Relaxed point defects in ZrHfCuAlZn2 (Cm)

Each is one defect in a periodic cell, named by the atoms that it adds and removes. Nearby atoms may have rearranged, and its site needn't be the most stable one. Unless it was free, the lattice is the bulk crystal's, which may come from another functional.

One Hf vacancy (Al8Cu8Hf7Zn16Zr8, net moment 13.6 μB), relaxed in r2SCAN:
47
Lattice="-5.8231 0 8.4301 -8.8913 -5.1785 0.0003 17.7827 0 -0.0006" pbc="T T T"
Zn 6.672 -3.885 0.004
Zn -2.219 -1.294 0.005
Cu 0.001 0 0.014
Hf 0.012 -2.58 1.6
Hf 8.904 -2.598 1.6
Hf 13.367 0 1.609
Al 2.975 -2.614 2.096
Al 11.866 -2.565 2.096
Al -1.459 0 2.123
Al 7.474 0 2.1
Zr -2.989 -2.704 2.58
Zr 5.903 -2.475 2.58
Zr 1.626 0 2.587
Zr 10.416 0 2.63
Zn -9.586 -3.893 4.221
Zn -5.14 -3.882 4.232
Zn -0.687 -3.879 4.213
Zn 3.76 -3.88 4.212
Cu -7.361 -2.603 4.211
Cu 1.531 -2.576 4.21
Zn -5.131 -1.299 4.213
Zn -0.695 -1.286 4.221
Zn 3.751 -1.296 4.231
Zn 8.204 -1.299 4.212
Cu -2.911 0 4.216
Cu 6.001 0 4.26
Hf -2.888 -2.563 5.787
Hf 6.003 -2.616 5.787
Hf 1.531 0 5.792
Hf 10.442 0 5.808
Al -8.813 -2.594 6.324
Al 0.078 -2.585 6.324
Al -4.36 0 6.329
Al 4.52 0 6.319
Zr -5.837 -2.589 6.836
Zr 3.055 -2.589 6.835
Zr 7.497 0 6.839
Zr -1.387 0 7.025
Zn -8.01 -3.878 8.421
Zn -3.61 -3.895 8.427
Zn 5.263 -3.855 8.421
Cu -1.39 -2.641 8.409
Cu 7.501 -2.538 8.409
Zn -3.628 -1.324 8.422
Zn 0.881 -1.3 8.421
Zn 5.282 -1.284 8.427
Cu 3.079 0 8.423

One Zr vacancy (Al8Cu8Hf8Zn16Zr7, net moment 13.7 μB), relaxed in r2SCAN:
47
Lattice="-5.8231 0 8.4301 -8.8913 -5.1785 0.0003 17.7827 0 -0.0006" pbc="T T T"
Zn 2.221 -3.876 0.003
Zn 6.668 -3.882 0.003
Cu -4.449 -2.602 0.007
Cu 4.442 -2.576 0.007
Zn -2.224 -1.296 0.004
Zn 11.112 -1.303 0.003
Cu 8.89 0 0.003
Hf 8.963 -2.687 1.627
Hf 0.072 -2.491 1.627
Hf 4.379 0 1.619
Hf 13.35 0 1.587
Al 2.995 -2.599 2.118
Al 11.886 -2.58 2.118
Al 7.438 0 2.093
Al 16.311 0 2.112
Zr -2.923 -2.594 2.621
Zr 5.968 -2.584 2.621
Zr 10.404 0 2.613
Zn -5.124 -3.867 4.217
Zn -0.692 -3.882 4.212
Zn 3.763 -3.892 4.217
Zn 8.189 -3.885 4.215
Cu 1.539 -2.619 4.228
Cu 10.431 -2.559 4.228
Zn -0.702 -1.294 4.215
Zn 3.768 -1.311 4.217
Zn 8.199 -1.297 4.211
Zn 12.654 -1.287 4.217
Cu 5.972 0 4.202
Cu 14.864 0 4.219
Hf 1.548 0 5.647
Hf -2.897 -2.587 5.807
Hf 5.995 -2.592 5.807
Hf 10.444 0 5.805
Al -8.813 -2.595 6.319
Al 0.079 -2.584 6.319
Al -4.362 0 6.326
Al 4.517 0 6.313
Zr -1.378 0 6.847
Zr 7.498 0 6.839
Zr -5.842 -2.609 6.852
Zr 3.049 -2.57 6.852
Zn -12.492 -3.888 8.429
Zn -8.043 -3.891 8.427
Zn -3.601 -1.29 8.429
Zn 0.848 -1.288 8.427
Cu 11.943 0 8.403

One Cu vacancy (Al8Cu7Hf8Zn16Zr8, net moment 16.6 μB), relaxed in r2SCAN:
47
Lattice="-5.8231 0 8.4301 -8.8913 -5.1785 0.0003 17.7827 0 -0.0006" pbc="T T T"
Zn -2.22 -3.88 0.002
Zn 11.094 -3.893 0.005
Cu 4.445 -2.591 0
Cu 13.336 -2.588 0
Zn 2.202 -1.286 0.005
Zn 6.672 -1.298 0.002
Cu 8.89 0 0
Hf 0.027 -2.615 1.604
Hf 8.918 -2.563 1.603
Hf 4.45 0 1.579
Hf 13.361 0 1.584
Al -5.902 -2.593 2.104
Al 2.989 -2.585 2.103
Al -1.435 0 2.09
Al 7.431 0 2.108
Zr -2.917 -2.58 2.616
Zr 5.974 -2.598 2.616
Zr 1.521 0 2.649
Zr 10.409 0 2.627
Zn -9.583 -3.883 4.22
Zn -5.128 -3.885 4.213
Zn -0.698 -3.884 4.219
Zn 3.761 -3.882 4.211
Cu -7.359 -2.589 4.216
Cu 1.532 -2.589 4.216
Zn -5.13 -1.297 4.211
Zn -0.692 -1.296 4.22
Zn 3.764 -1.293 4.213
Zn 8.193 -1.295 4.219
Cu -2.913 0 4.215
Cu 5.977 0 4.215
Hf -2.903 -2.58 5.812
Hf 5.989 -2.599 5.811
Hf 1.556 0 5.802
Hf 10.433 0 5.763
Al -8.81 -2.587 6.325
Al 0.081 -2.592 6.325
Al 4.526 0 6.319
Al 13.396 0 6.335
Zr -5.845 -2.6 6.837
Zr 3.046 -2.578 6.837
Zr -1.4 0 6.848
Zr 7.513 0 6.851
Zn -3.603 -3.88 8.426
Zn 0.865 -3.897 8.425
Zn 5.289 -1.299 8.426
Zn 9.756 -1.282 8.425

One Zn vacancy (Al8Cu8Hf8Zn15Zr8, net moment 16.6 μB), relaxed in r2SCAN:
47
Lattice="-5.8231 0 8.4301 -8.8913 -5.1785 0.0003 17.7827 0 -0.0006" pbc="T T T"
Cu -8.884 -5.174 0.009
Zn -2.228 -3.886 0.001
Zn 2.223 -3.884 0
Cu 4.441 -2.58 -0.001
Zn 2.222 -1.25 0.016
Zn 15.56 -1.293 -0.001
Cu 8.894 -0.009 -0.001
Hf 4.465 -5.176 1.587
Hf 0.021 -2.585 1.581
Hf 8.896 -2.598 1.586
Hf 4.486 -0.021 1.606
Al -5.911 -2.631 2.049
Al 2.984 -2.586 2.104
Al -1.449 -0.001 2.109
Al 7.442 0 2.106
Zr -2.936 -2.59 2.617
Zr 5.965 -2.592 2.63
Zr 1.517 -0.001 2.633
Zr 10.415 -0.018 2.612
Cu -2.908 -5.172 4.218
Zn -9.579 -3.885 4.217
Zn -5.133 -3.88 4.215
Zn -0.688 -3.882 4.216
Zn 3.752 -3.889 4.216
Cu -7.356 -2.591 4.213
Cu 1.527 -2.595 4.214
Zn -5.135 -1.295 4.214
Zn -0.693 -1.298 4.217
Zn 3.754 -1.294 4.216
Zn 8.209 -1.29 4.215
Cu -2.914 -0.001 4.22
Hf -7.342 -5.177 5.799
Hf 1.56 -5.178 5.808
Hf -2.897 -2.572 5.814
Hf 6.002 -2.578 5.772
Al 0.074 -2.586 6.322
Al 8.966 -2.589 6.319
Al 4.527 -0.003 6.324
Al 4.534 -5.139 6.374
Zr -5.837 -2.589 6.845
Zr 3.047 -2.58 6.838
Zr -10.286 -5.158 6.858
Zr 7.495 -0.007 6.852
Zn 0.85 -3.882 8.428
Cu 7.504 -2.591 8.421
Zn 0.845 -1.294 8.429
Zn 5.293 -1.346 8.411

One Al vacancy (Al7Cu8Hf8Zn16Zr8, net moment 16.5 μB), relaxed in r2SCAN:
47
Lattice="-5.8231 0 8.4301 -8.8913 -5.1785 0.0003 17.7827 0 -0.0006" pbc="T T T"
Zn -2.215 -3.874 0.005
Zn 11.108 -3.882 0.005
Cu -4.437 -2.582 0.009
Cu 4.454 -2.596 0.009
Zn 2.217 -1.297 0.005
Zn 6.676 -1.304 0.005
Cu 17.78 0 -0.001
Zn 6.702 -3.915 0.062
Zn -2.19 -1.263 0.062
Hf 0.031 -2.612 1.584
Hf 8.922 -2.567 1.584
Hf 4.467 0 1.585
Hf 13.349 0 1.597
Al -5.899 -2.592 2.106
Al 2.992 -2.586 2.106
Al 7.432 0 2.106
Zr -2.925 -2.584 2.626
Zr 5.966 -2.594 2.626
Zr 1.498 0 2.608
Zr 10.407 0 2.631
Zn -5.136 -3.887 4.213
Zn -0.698 -3.873 4.21
Zn 3.766 -3.881 4.208
Zn 8.174 -3.912 4.159
Cu -7.365 -2.598 4.207
Cu 1.526 -2.58 4.207
Zn -5.125 -1.297 4.208
Zn -0.717 -1.267 4.16
Zn 3.755 -1.292 4.213
Zn 8.193 -1.306 4.21
Cu -2.911 0 4.219
Cu 5.975 0 4.215
Hf -2.888 -2.582 5.804
Hf 6.003 -2.596 5.804
Hf 1.54 0 5.791
Hf 10.442 0 5.785
Al -8.812 -2.589 6.323
Al 0.08 -2.589 6.322
Al -4.366 0 6.322
Al 4.524 0 6.319
Zr -5.844 -2.577 6.842
Zr 3.047 -2.601 6.842
Zr -1.389 0 6.852
Zr 7.517 0 6.855
Zn -3.596 -3.884 8.426
Zn 5.295 -1.294 8.426
Cu 3.07 0 8.426
